Relaxed structures: P21/m PbTi3O7(001) on R-3m AgScO2(0001)

3 cells of PbTi3O7(001) on 8 of AgScO2(0001), with [100] along [1-210]; the film is strained by −2.8% and −3.0% in the plane and +2.9% along its normal. The learned potential PET-MAD placed the film on the substrate, for up to three pairs of terminations. DFT then relaxed up to 6 Å on each side of the interface, with the rest of the substrate held and the rest of the film rigid, and the same atoms of each slab alone.

The interface (24 Ag, 132 O, 12 Pb, 24 Sc and 36 Ti atoms), relaxed in r2SCAN+rVV10:
228
Lattice="-6.3988 0 0 0 -11.083 0 0 0 53.76" pbc="T T F"
Ag -6.3 -9.171 6.916
Ag -1.501 -6.401 6.916
Ag -3.1 -3.63 6.916
Ag -4.7 -0.859 6.916
O -6.385 -11.069 8.309
O -1.586 -8.298 8.309
O -3.185 -5.528 8.309
O -4.785 -2.757 8.309
O -4.812 -8.313 8.389
O -0.013 -5.542 8.389
O -1.613 -2.772 8.389
O -3.213 -0.001 8.389
Sc -1.619 -10.164 9.322
Sc -3.218 -7.393 9.322
Sc -4.818 -4.622 9.322
Sc -0.019 -1.852 9.322
Sc -4.781 -10.142 9.446
Sc -6.381 -7.371 9.446
Sc -1.582 -4.601 9.446
Sc -3.182 -1.83 9.446
O -3.176 -9.218 10.4
O -0.027 -9.247 10.411
O -1.627 -6.477 10.411
O -4.776 -6.447 10.4
O -6.375 -3.676 10.4
O -3.227 -3.706 10.411
O -4.827 -0.935 10.411
O -1.576 -0.906 10.4
Ag -3.199 -9.236 12.463
Ag 0 -9.236 12.463
Ag -4.799 -6.465 12.463
Ag -1.6 -6.465 12.463
Ag -3.199 -3.694 12.463
Ag 0 -3.694 12.463
Ag -4.799 -0.924 12.463
Ag -1.6 -0.924 12.463
O -3.199 -9.236 14.53
O 0 -9.236 14.53
O -4.799 -6.465 14.53
O -1.6 -6.465 14.53
O -3.199 -3.694 14.53
O 0 -3.694 14.53
O -4.799 -0.924 14.53
O -1.6 -0.924 14.53
Sc -4.799 -8.312 15.558
Sc -1.6 -8.312 15.558
Sc -3.199 -5.542 15.558
Sc 0 -5.542 15.558
Sc -4.799 -2.771 15.558
Sc -1.6 -2.771 15.558
Sc -3.199 0 15.558
Sc 0 0 15.558
O -4.799 -10.159 16.587
O -1.6 -10.159 16.587
O -3.199 -7.389 16.587
O 0 -7.389 16.587
O -4.799 -4.618 16.587
O -1.6 -4.618 16.587
O -3.199 -1.847 16.587
O 0 -1.847 16.587
Ag -4.799 -10.159 18.653
Ag -1.6 -10.159 18.653
Ag -3.199 -7.389 18.653
Ag 0 -7.389 18.653
Ag -4.799 -4.618 18.653
Ag -1.6 -4.618 18.653
Ag -3.199 -1.847 18.653
Ag 0 -1.847 18.653
O -4.795 -10.127 20.723
O -1.617 -10.099 20.726
O -6.367 -7.373 20.708
O -3.252 -7.397 20.716
O -1.592 -4.564 20.71
O -3.203 -1.859 20.71
O -0.014 -1.878 20.72
O -4.827 -4.64 20.762
Sc -1.626 -6.467 21.529
Sc -3.209 -3.704 21.728
Sc -4.81 -0.886 21.689
Sc -1.608 -0.866 21.68
Sc -0.008 -9.207 21.778
Sc -0.011 -3.702 21.789
Sc -3.204 -9.214 21.852
Sc -4.8 -6.492 21.868
O -0.009 -0.003 22.737
O -4.811 -8.321 22.816
O -1.584 -8.191 22.796
O -3.149 -5.548 22.789
O -4.81 -2.765 22.784
O -1.616 -2.73 22.827
O -3.211 -0.009 22.767
O -0.078 -5.603 22.864
Ag -4.509 -4.393 24.411
Ag -0.234 -1.785 24.413
Ag -3.095 -1.735 24.368
Ag -5.075 -9.934 24.467
Pb -1.321 -6.626 24.594
O -4.878 -0.96 25.482
O -6.349 -8.447 25.815
O -0.074 -4.704 25.939
Pb -1.742 -10.168 26.468
O -3.452 -4.616 26.503
Pb -1.766 -3.154 26.554
O -3.307 -8.624 27.007
Ti -5.133 -8.43 27.134
Ti -5.147 -4.728 27.145
Ti -4.84 -1.007 27.269
O -5.469 -10.315 27.536
O -5.197 -6.585 27.575
O -5.349 -2.818 27.557
O -3.111 -0.948 27.682
O -1.413 -10.103 28.789
O -1.448 -3.08 28.837
O -1.391 -6.506 28.985
O -5.67 -8.418 29.083
O -5.749 -4.713 29.052
O -6.009 -1.032 29.125
Pb -2.8 -8.332 29.436
Ti -6.044 -6.563 29.389
Ti -6.045 -2.88 29.412
Ti -6.083 -10.263 29.455
Pb -2.462 -1.022 29.894
O -4.242 -10.394 30.217
O -4.21 -6.411 30.248
Pb -2.38 -4.781 30.234
O -4.217 -2.822 30.22
O -0.082 -10.234 31.393
O -0.062 -6.562 31.413
O -0.086 -2.922 31.391
Ti -4.535 -10.243 32.02
Ti -4.535 -6.549 32.02
Ti -4.535 -2.854 32.02
O -2.655 -10.229 32.337
O -2.655 -6.534 32.337
O -2.655 -2.84 32.337
O -4.594 -8.402 32.483
O -4.594 -4.707 32.483
O -4.594 -1.013 32.483
Ti -1.064 -10.289 33.041
Ti -1.064 -6.595 33.041
Ti -1.064 -2.901 33.041
O -0.808 -8.432 33.554
O -0.808 -4.737 33.554
O -0.808 -1.043 33.554
O -5.428 -10.252 33.949
O -5.428 -6.557 33.949
O -5.428 -2.863 33.949
Ti -5.17 -8.393 34.459
Ti -5.17 -4.698 34.459
Ti -5.17 -1.004 34.459
O -1.642 -10.282 35.02
O -1.642 -6.588 35.02
O -1.642 -2.894 35.02
O -3.58 -8.448 35.164
O -3.58 -4.754 35.164
O -3.58 -1.06 35.164
Ti -1.696 -8.443 35.485
Ti -1.696 -4.748 35.485
Ti -1.696 -1.054 35.485
O -6.162 -8.418 36.115
O -6.162 -4.723 36.115
O -6.162 -1.029 36.115
O -2.012 -8.415 37.288
O -2.012 -4.72 37.288
O -2.012 -1.026 37.288
Pb -3.693 -10.262 37.56
Pb -3.693 -6.568 37.56
Pb -3.693 -2.874 37.56
Ti -0.172 -8.405 38.085
Ti -0.172 -4.711 38.085
Ti -0.172 -1.017 38.085
O -0.402 -10.266 38.42
O -0.402 -6.572 38.42
O -0.402 -2.877 38.42
O -4.822 -8.435 38.649
O -4.822 -4.741 38.649
O -4.822 -1.046 38.649
O -2.896 -10.242 39.769
O -2.896 -6.548 39.769
O -2.896 -2.853 39.769
O -0.917 -8.419 40.004
O -0.917 -4.724 40.004
O -0.917 -1.03 40.004
Ti -1.149 -10.281 40.337
Ti -1.149 -6.587 40.337
Ti -1.149 -2.893 40.337
Pb -4.024 -8.425 40.854
Pb -4.024 -4.73 40.854
Pb -4.024 -1.036 40.854
O -5.706 -10.263 41.134
O -5.706 -6.568 41.134
O -5.706 -2.874 41.134
O -1.507 -10.274 42.284
O -1.507 -6.579 42.284
O -1.507 -2.885 42.284
Ti -5.994 -10.267 42.97
Ti -5.994 -6.572 42.97
Ti -5.994 -2.878 42.97
O -4.103 -10.268 43.06
O -4.103 -6.574 43.06
O -4.103 -2.88 43.06
O -6.016 -8.421 43.529
O -6.016 -4.727 43.529
O -6.016 -1.032 43.529
Ti -2.552 -10.267 43.846
Ti -2.552 -6.573 43.846
Ti -2.552 -2.878 43.846
O -2.398 -8.421 44.336
O -2.398 -4.727 44.336
O -2.398 -1.032 44.336
O -0.563 -10.269 44.917
O -0.563 -6.574 44.917
O -0.563 -2.88 44.917
Ti -0.305 -8.422 45.561
Ti -0.305 -4.728 45.561
Ti -0.305 -1.034 45.561
O -3.411 -10.266 45.669
O -3.411 -6.572 45.669
O -3.411 -2.877 45.669
Ti -3.304 -8.417 46.072
Ti -3.304 -4.723 46.072
Ti -3.304 -1.029 46.072
O -5.19 -8.419 46.46
O -5.19 -4.725 46.46
O -5.19 -1.031 46.46
O -1.688 -8.422 46.86
O -1.688 -4.727 46.86
O -1.688 -1.033 46.86

The strained slab of P21/m PbTi3O7(001) alone (84 O, 12 Pb and 36 Ti atoms), relaxed in r2SCAN+rVV10:
132
Lattice="-6.3988 0 0 0 -11.083 0 0 0 34.56" pbc="T T F"
O -0.029 -8.401 6.909
O -0.029 -4.706 6.909
O -0.029 -1.012 6.909
Pb -1.699 -10.244 7.136
Pb -1.699 -6.55 7.136
Pb -1.699 -2.855 7.136
O -3.252 -8.4 8.003
O -3.252 -4.706 8.003
O -3.252 -1.012 8.003
Ti -5.122 -8.4 8.111
Ti -5.122 -4.706 8.111
Ti -5.122 -1.012 8.111
O -5.19 -10.248 8.52
O -5.19 -6.553 8.52
O -5.19 -2.859 8.52
O -1.384 -10.245 9.437
O -1.384 -6.55 9.437
O -1.384 -2.856 9.437
O -5.889 -8.4 9.966
O -5.889 -4.706 9.966
O -5.889 -1.011 9.966
Ti -6.082 -10.248 10.29
Ti -6.082 -6.554 10.29
Ti -6.082 -2.86 10.29
Pb -2.622 -8.399 10.362
Pb -2.622 -4.705 10.362
Pb -2.622 -1.01 10.362
O -4.243 -10.242 11.034
O -4.243 -6.547 11.034
O -4.243 -2.853 11.034
O -0.097 -10.255 12.189
O -0.097 -6.561 12.189
O -0.097 -2.867 12.189
Ti -4.54 -10.234 12.831
Ti -4.54 -6.54 12.831
Ti -4.54 -2.845 12.831
O -2.66 -10.22 13.147
O -2.66 -6.525 13.147
O -2.66 -2.831 13.147
O -4.598 -8.393 13.293
O -4.598 -4.698 13.293
O -4.598 -1.004 13.293
Ti -1.068 -10.28 13.852
Ti -1.068 -6.586 13.852
Ti -1.068 -2.892 13.852
O -0.813 -8.423 14.365
O -0.813 -4.728 14.365
O -0.813 -1.034 14.365
O -5.432 -10.243 14.759
O -5.432 -6.548 14.759
O -5.432 -2.854 14.759
Ti -5.174 -8.384 15.27
Ti -5.174 -4.689 15.27
Ti -5.174 -0.995 15.27
O -1.647 -10.273 15.831
O -1.647 -6.579 15.831
O -1.647 -2.885 15.831
O -3.584 -8.44 15.974
O -3.584 -4.745 15.974
O -3.584 -1.051 15.974
Ti -1.701 -8.434 16.295
Ti -1.701 -4.739 16.295
Ti -1.701 -1.045 16.295
O -6.166 -8.409 16.926
O -6.166 -4.715 16.926
O -6.166 -1.02 16.926
O -2.016 -8.406 18.098
O -2.016 -4.712 18.098
O -2.016 -1.017 18.098
Pb -3.698 -10.253 18.371
Pb -3.698 -6.559 18.371
Pb -3.698 -2.865 18.371
Ti -0.177 -8.396 18.895
Ti -0.177 -4.702 18.895
Ti -0.177 -1.008 18.895
O -0.406 -10.257 19.23
O -0.406 -6.563 19.23
O -0.406 -2.868 19.23
O -4.827 -8.426 19.459
O -4.827 -4.732 19.459
O -4.827 -1.037 19.459
O -2.9 -10.233 20.579
O -2.9 -6.539 20.579
O -2.9 -2.845 20.579
O -0.921 -8.41 20.815
O -0.921 -4.715 20.815
O -0.921 -1.021 20.815
Ti -1.153 -10.273 21.147
Ti -1.153 -6.578 21.147
Ti -1.153 -2.884 21.147
Pb -4.028 -8.416 21.665
Pb -4.028 -4.721 21.665
Pb -4.028 -1.027 21.665
O -5.711 -10.254 21.944
O -5.711 -6.559 21.944
O -5.711 -2.865 21.944
O -1.512 -10.265 23.094
O -1.512 -6.57 23.094
O -1.512 -2.876 23.094
Ti -5.998 -10.258 23.78
Ti -5.998 -6.563 23.78
Ti -5.998 -2.869 23.78
O -4.108 -10.26 23.871
O -4.108 -6.565 23.871
O -4.108 -2.871 23.871
O -6.02 -8.412 24.339
O -6.02 -4.718 24.339
O -6.02 -1.024 24.339
Ti -2.557 -10.258 24.656
Ti -2.557 -6.564 24.656
Ti -2.557 -2.869 24.656
O -2.403 -8.412 25.146
O -2.403 -4.718 25.146
O -2.403 -1.023 25.146
O -0.568 -10.26 25.727
O -0.568 -6.566 25.727
O -0.568 -2.871 25.727
Ti -0.309 -8.414 26.371
Ti -0.309 -4.719 26.371
Ti -0.309 -1.025 26.371
O -3.415 -10.257 26.48
O -3.415 -6.563 26.48
O -3.415 -2.868 26.48
Ti -3.308 -8.409 26.882
Ti -3.308 -4.714 26.882
Ti -3.308 -1.02 26.882
O -5.194 -8.41 27.27
O -5.194 -4.716 27.27
O -5.194 -1.022 27.27
O -1.693 -8.413 27.67
O -1.693 -4.718 27.67
O -1.693 -1.024 27.67

The interface (24 Ag, 132 O, 12 Pb, 24 Sc and 36 Ti atoms), relaxed in r2SCAN+rVV10:
228
Lattice="-6.3988 0 0 0 -11.083 0 0 0 53.76" pbc="T T F"
Ag -6.3 -9.171 7.089
Ag -1.501 -6.401 7.089
Ag -3.1 -3.63 7.089
Ag -4.7 -0.859 7.089
O -6.385 -11.069 8.482
O -1.586 -8.298 8.482
O -3.185 -5.528 8.482
O -4.785 -2.757 8.482
O -4.812 -8.313 8.562
O -0.013 -5.542 8.562
O -1.613 -2.772 8.562
O -3.213 -0.001 8.562
Sc -1.619 -10.164 9.495
Sc -3.218 -7.393 9.495
Sc -4.818 -4.622 9.495
Sc -0.019 -1.852 9.495
Sc -4.781 -10.142 9.618
Sc -6.381 -7.371 9.618
Sc -1.582 -4.601 9.618
Sc -3.182 -1.83 9.618
O -3.176 -9.218 10.573
O -0.027 -9.247 10.584
O -1.627 -6.477 10.584
O -4.776 -6.447 10.573
O -6.375 -3.676 10.573
O -3.227 -3.706 10.584
O -4.827 -0.935 10.584
O -1.576 -0.906 10.573
Ag -3.199 -9.236 12.636
Ag 0 -9.236 12.636
Ag -4.799 -6.465 12.636
Ag -1.6 -6.465 12.636
Ag -3.199 -3.694 12.636
Ag 0 -3.694 12.636
Ag -4.799 -0.924 12.636
Ag -1.6 -0.924 12.636
O -3.199 -9.236 14.702
O 0 -9.236 14.702
O -4.799 -6.465 14.702
O -1.6 -6.465 14.702
O -3.199 -3.694 14.702
O 0 -3.694 14.702
O -4.799 -0.924 14.702
O -1.6 -0.924 14.702
Sc -4.799 -8.312 15.731
Sc -1.6 -8.312 15.731
Sc -3.199 -5.542 15.731
Sc 0 -5.542 15.731
Sc -4.799 -2.771 15.731
Sc -1.6 -2.771 15.731
Sc -3.199 0 15.731
Sc 0 0 15.731
O -4.799 -10.159 16.76
O -1.6 -10.159 16.76
O -3.199 -7.389 16.76
O 0 -7.389 16.76
O -4.799 -4.618 16.76
O -1.6 -4.618 16.76
O -3.199 -1.847 16.76
O 0 -1.847 16.76
Ag -4.799 -10.159 18.826
Ag -1.6 -10.159 18.826
Ag -3.199 -7.389 18.826
Ag 0 -7.389 18.826
Ag -4.799 -4.618 18.826
Ag -1.6 -4.618 18.826
Ag -3.199 -1.847 18.826
Ag 0 -1.847 18.826
O -4.79 -10.181 20.877
O -1.594 -10.174 20.871
O -3.156 -7.365 20.873
O -0.042 -7.367 20.869
O -4.777 -4.579 20.873
O -1.63 -4.617 20.911
O -6.396 -1.808 20.894
O -3.195 -1.832 20.913
Sc -6.394 -9.206 21.809
Sc -3.187 -9.212 21.84
Sc -4.795 -6.449 21.802
Sc -0.009 -3.692 21.893
Sc -3.2 -3.675 22.034
Sc -4.78 -0.937 21.966
Sc -1.61 -0.93 21.952
Sc -1.608 -6.43 22.059
O -4.802 -8.288 22.852
O -1.599 -8.34 22.947
O -6.372 -5.529 22.908
O -6.392 -11.048 23.001
O -3.169 -11.025 23.003
O -3.245 -5.546 22.98
O -4.83 -2.752 22.963
O -1.582 -2.747 22.981
Ag -4.773 -9.746 24.417
Ag -1.447 -9.836 24.505
Ag -0.017 -2.078 24.546
Ag -4.92 -5.628 24.553
O -4.648 -7.557 25.869
O -4.649 -3.814 25.892
O -4.703 -0.246 25.881
O -1.039 -3.824 26.34
O -1.065 -0.167 26.302
O -1.047 -7.594 26.362
Ti -2.946 -7.576 26.558
Ti -2.95 -3.876 26.563
Ti -2.995 -0.206 26.556
O -2.917 -9.43 26.992
O -2.877 -5.719 26.975
O -2.882 -2.02 26.981
Ti -5.93 -7.562 27.252
Ti -5.939 -3.868 27.265
Ti -5.961 -0.177 27.288
O -5.657 -9.416 27.848
O -5.645 -5.714 27.857
O -5.657 -2.023 27.875
O -3.796 -7.568 28.346
O -3.783 -3.872 28.353
O -3.828 -0.183 28.35
Ti -3.64 -9.416 28.871
Ti -3.634 -5.722 28.87
Ti -3.646 -2.026 28.878
O -0.143 -7.565 29.261
O -0.161 -3.872 29.263
O -0.168 -0.174 29.256
O -2.068 -9.413 29.611
O -2.062 -5.73 29.611
O -2.071 -2.016 29.616
Ti -0.181 -9.404 29.801
Ti -0.177 -5.72 29.8
Ti -0.188 -2.028 29.8
O -4.667 -9.415 30.463
O -4.659 -5.714 30.462
O -4.665 -2.021 30.466
O -0.496 -9.41 31.624
O -0.496 -5.715 31.624
O -0.496 -2.021 31.624
Pb -2.178 -7.563 31.897
Pb -2.178 -3.868 31.897
Pb -2.178 -0.174 31.897
Ti -5.056 -9.4 32.421
Ti -5.056 -5.706 32.421
Ti -5.056 -2.012 32.421
O -5.285 -7.567 32.756
O -5.285 -3.872 32.756
O -5.285 -0.178 32.756
O -3.307 -9.43 32.985
O -3.307 -5.736 32.985
O -3.307 -2.041 32.985
O -1.38 -7.543 34.105
O -1.38 -3.848 34.105
O -1.38 -0.154 34.105
O -5.8 -9.414 34.341
O -5.8 -5.719 34.341
O -5.8 -2.025 34.341
Ti -6.032 -7.582 34.673
Ti -6.032 -3.888 34.673
Ti -6.032 -0.194 34.673
Pb -2.508 -9.42 35.191
Pb -2.508 -5.725 35.191
Pb -2.508 -2.031 35.191
O -4.191 -7.563 35.471
O -4.191 -3.869 35.471
O -4.191 -0.175 35.471
O -0.042 -7.57 36.642
O -0.042 -3.876 36.642
O -0.042 -0.181 36.642
Ti -4.501 -7.544 37.273
Ti -4.501 -3.849 37.273
Ti -4.501 -0.155 37.273
O -2.622 -7.529 37.59
O -2.622 -3.835 37.59
O -2.622 -0.141 37.59
O -4.56 -9.397 37.736
O -4.56 -5.702 37.736
O -4.56 -2.008 37.736
Ti -1.03 -7.59 38.295
Ti -1.03 -3.896 38.295
Ti -1.03 -0.201 38.295
O -0.775 -9.427 38.808
O -0.775 -5.732 38.808
O -0.775 -2.038 38.808
O -5.394 -7.552 39.202
O -5.394 -3.858 39.202
O -5.394 -0.164 39.202
Ti -5.136 -9.388 39.713
Ti -5.136 -5.693 39.713
Ti -5.136 -1.999 39.713
O -1.608 -7.583 40.273
O -1.608 -3.889 40.273
O -1.608 -0.194 40.273
O -3.546 -9.443 40.417
O -3.546 -5.749 40.417
O -3.546 -2.055 40.417
Ti -1.663 -9.438 40.738
Ti -1.663 -5.743 40.738
Ti -1.663 -2.049 40.738
O -6.101 -9.415 41.374
O -6.101 -5.72 41.374
O -6.101 -2.026 41.374
O -1.961 -9.43 42.526
O -1.961 -5.736 42.526
O -1.961 -2.041 42.526
Pb -3.572 -7.581 43.213
Pb -3.572 -3.887 43.213
Pb -3.572 -0.193 43.213
Ti -0.11 -9.424 43.275
Ti -0.11 -5.73 43.275
Ti -0.11 -2.036 43.275
O -0.32 -7.578 43.592
O -0.32 -3.884 43.592
O -0.32 -0.189 43.592
O -4.812 -9.428 44.118
O -4.812 -5.733 44.118
O -4.812 -2.039 44.118
O -0.994 -9.424 45.05
O -0.994 -5.73 45.05
O -0.994 -2.035 45.05
Ti -1.082 -7.574 45.462
Ti -1.082 -3.88 45.462
Ti -1.082 -0.186 45.462
O -2.939 -7.575 45.58
O -2.939 -3.88 45.58
O -2.939 -0.186 45.58
Pb -4.529 -9.431 46.431
Pb -4.529 -5.737 46.431
Pb -4.529 -2.042 46.431
O -6.188 -7.577 46.677
O -6.188 -3.882 46.677
O -6.188 -0.188 46.677

The strained slab of P21/m PbTi3O7(001) alone (84 O, 12 Pb and 36 Ti atoms), relaxed in r2SCAN+rVV10:
132
Lattice="-6.3988 0 0 0 -11.083 0 0 0 34.56" pbc="T T F"
O -4.543 -7.559 6.881
O -4.543 -3.864 6.881
O -4.543 -0.17 6.881
O -1.017 -7.559 7.309
O -1.017 -3.864 7.31
O -1.018 -0.17 7.309
Ti -2.92 -7.559 7.651
Ti -2.92 -3.865 7.651
Ti -2.92 -0.17 7.651
O -2.827 -9.406 8.049
O -2.827 -5.711 8.049
O -2.827 -2.017 8.049
Ti -5.899 -7.559 8.195
Ti -5.899 -3.864 8.195
Ti -5.9 -0.17 8.195
O -5.628 -9.406 8.837
O -5.628 -5.712 8.836
O -5.628 -2.017 8.836
O -3.794 -7.558 9.399
O -3.795 -3.864 9.399
O -3.793 -0.17 9.4
Ti -3.642 -9.406 9.897
Ti -3.642 -5.711 9.897
Ti -3.642 -2.017 9.897
O -0.169 -7.558 10.219
O -0.169 -3.864 10.219
O -0.17 -0.17 10.219
O -2.082 -9.407 10.663
O -2.081 -5.712 10.663
O -2.081 -2.02 10.663
Ti -0.19 -9.406 10.779
Ti -0.19 -5.711 10.779
Ti -0.19 -2.017 10.779
O -4.685 -9.404 11.46
O -4.685 -5.709 11.46
O -4.685 -2.015 11.46
O -0.498 -9.404 12.618
O -0.498 -5.709 12.618
O -0.498 -2.015 12.618
Pb -2.179 -7.557 12.89
Pb -2.179 -3.862 12.89
Pb -2.179 -0.168 12.89
Ti -5.057 -9.394 13.415
Ti -5.057 -5.7 13.415
Ti -5.057 -2.006 13.415
O -5.287 -7.56 13.75
O -5.287 -3.866 13.75
O -5.287 -0.172 13.75
O -3.308 -9.424 13.979
O -3.308 -5.729 13.979
O -3.308 -2.035 13.979
O -1.382 -7.537 15.099
O -1.382 -3.842 15.099
O -1.382 -0.148 15.099
O -5.801 -9.408 15.334
O -5.801 -5.713 15.334
O -5.801 -2.019 15.334
Ti -6.034 -7.576 15.667
Ti -6.034 -3.882 15.667
Ti -6.034 -0.187 15.667
Pb -2.51 -9.414 16.184
Pb -2.51 -5.719 16.184
Pb -2.51 -2.025 16.184
O -4.192 -7.557 16.464
O -4.192 -3.863 16.464
O -4.192 -0.169 16.464
O -0.044 -7.564 17.636
O -0.044 -3.869 17.636
O -0.044 -0.175 17.636
Ti -4.503 -7.537 18.267
Ti -4.503 -3.843 18.267
Ti -4.503 -0.149 18.267
O -2.623 -7.523 18.583
O -2.623 -3.829 18.583
O -2.623 -0.134 18.583
O -4.562 -9.39 18.73
O -4.562 -5.696 18.73
O -4.562 -2.002 18.73
Ti -1.032 -7.584 19.288
Ti -1.032 -3.89 19.288
Ti -1.032 -0.195 19.288
O -0.776 -9.421 19.801
O -0.776 -5.726 19.801
O -0.776 -2.032 19.801
O -5.396 -7.546 20.196
O -5.396 -3.852 20.196
O -5.396 -0.158 20.196
Ti -5.138 -9.382 20.706
Ti -5.138 -5.687 20.706
Ti -5.138 -1.993 20.706
O -1.61 -7.577 21.267
O -1.61 -3.882 21.267
O -1.61 -0.188 21.267
O -3.548 -9.437 21.411
O -3.548 -5.743 21.411
O -3.548 -2.049 21.411
Ti -1.664 -9.431 21.732
Ti -1.664 -5.737 21.732
Ti -1.664 -2.043 21.732
O -6.103 -9.408 22.368
O -6.103 -5.714 22.368
O -6.103 -2.02 22.368
O -1.962 -9.424 23.52
O -1.962 -5.729 23.52
O -1.962 -2.035 23.52
Pb -3.574 -7.575 24.207
Pb -3.574 -3.881 24.207
Pb -3.574 -0.187 24.207
Ti -0.112 -9.418 24.268
Ti -0.112 -5.724 24.268
Ti -0.112 -2.03 24.268
O -0.322 -7.572 24.585
O -0.322 -3.877 24.585
O -0.322 -0.183 24.585
O -4.814 -9.421 25.112
O -4.814 -5.727 25.112
O -4.814 -2.033 25.112
O -0.995 -9.418 26.043
O -0.995 -5.724 26.043
O -0.995 -2.029 26.043
Ti -1.084 -7.568 26.455
Ti -1.084 -3.874 26.455
Ti -1.084 -0.18 26.455
O -2.941 -7.569 26.573
O -2.941 -3.874 26.573
O -2.941 -0.18 26.573
Pb -4.531 -9.425 27.424
Pb -4.531 -5.731 27.424
Pb -4.531 -2.036 27.424
O -6.19 -7.571 27.67
O -6.19 -3.876 27.67
O -6.19 -0.182 27.67
